Relaxed structures from a DFT study of the gas-phase ligand exchange In(CH3)3 + Zn(C2H5)2 → In(C2H5)(CH3)2 + Zn(C2H5)(CH3)

They can include metastable forms and fragments. Learned potentials proposed many of the starting structures.

The products' complex (7 C, 19 H, 1 In and 1 Zn atoms, singlet), relaxed in ωB97X-D3(BJ):
28
pbc="F F F"
In 1.167 0.034 -0.944
C 1.038 -1.599 1.282
H 1.335 -2.38 0.564
H 1.899 -0.929 1.444
H 0.889 -2.113 2.249
C 3.31 0.023 -1.065
H 3.698 -1.007 -1.044
H 3.76 0.583 -0.23
H 3.646 0.49 -2.005
C -0.051 -1.296 -2.137
H 0.42 -2.288 -2.213
H -1.07 -1.425 -1.739
H -0.156 -0.893 -3.158
Zn -0.755 -0.798 0.988
C 0.233 1.761 0.021
H -0.867 1.751 -0.039
H 0.549 2.595 -0.632
C 0.7 2.037 1.453
H 0.349 1.267 2.165
H 1.8 2.047 1.529
H 0.335 3.005 1.839
C -2.633 -0.267 1.019
H -2.687 0.688 1.573
H -3.205 -0.991 1.626
C -3.294 -0.106 -0.358
H -2.743 0.604 -0.999
H -4.33 0.266 -0.282
H -3.335 -1.061 -0.907

The reactants' complex (7 C, 19 H, 1 In and 1 Zn atoms, singlet), relaxed in ωB97X-D3(BJ):
28
pbc="F F F"
In 0.834 -0.977 0.769
C 0.618 -2.352 2.402
H -0.398 -2.774 2.424
H 1.326 -3.19 2.292
H 0.816 -1.864 3.369
C 2.101 0.773 0.919
H 3.158 0.473 0.828
H 1.971 1.255 1.9
H 1.917 1.526 0.136
C 0.19 -1.612 -1.216
H 0.618 -2.615 -1.378
H -0.903 -1.721 -1.295
H 0.539 -0.968 -2.038
Zn -0.719 1.026 -0.477
C -1.513 0.44 1.257
H -1.973 1.402 1.558
H -0.87 0.212 2.127
C -2.605 -0.632 1.118
H -3.325 -0.38 0.322
H -2.182 -1.616 0.86
H -3.184 -0.763 2.049
C -0.36 1.873 -2.201
H -0.881 2.846 -2.24
H -0.852 1.246 -2.968
C 1.121 2.06 -2.559
H 1.623 2.758 -1.869
H 1.255 2.463 -3.578
H 1.68 1.11 -2.512
